Relaxed structures from a DFT study of gaseous GaH2Me; name: dihydrido(methyl)gallium

They can include metastable forms and fragments. An ion may have rearranged or come apart. Learned potentials proposed many of the starting structures.

The neutral form of GaH2Me (1 C, 1 Ga and 5 H atoms, singlet), relaxed in ωB97X-D3(BJ):
7
pbc="F F F"
Ga -1.024 -0.267 0.084
H -1.843 -0.659 -1.198
H -1.761 -0.233 1.471
C 0.878 0.204 -0.06
H 1.381 -0.382 -0.832
H 0.961 1.257 -0.35
H 1.408 0.08 0.886

The cation of GaH2Me (1 C, 1 Ga and 5 H atoms, charge +1, doublet), relaxed in ωB97X-D3(BJ):
7
pbc="F F F"
Ga -1.274 -0.322 0.101
H -1.84 0.957 0.72
H -1.253 -1.745 -0.462
C 0.983 0.252 -0.092
H 1.281 -0.411 -0.899
H 0.874 1.314 -0.296
H 1.229 -0.045 0.928

The anion of GaH2Me (1 C, 1 Ga and 5 H atoms, charge -1, doublet), relaxed in ωB97X-D3(BJ):
7
pbc="F F F"
Ga -0.975 -0.636 0.184
H -1.862 -0.547 -1.173
H -1.747 0.026 1.45
C 0.879 0.17 -0.077
H 1.41 -0.315 -0.904
H 0.807 1.242 -0.307
H 1.488 0.061 0.827
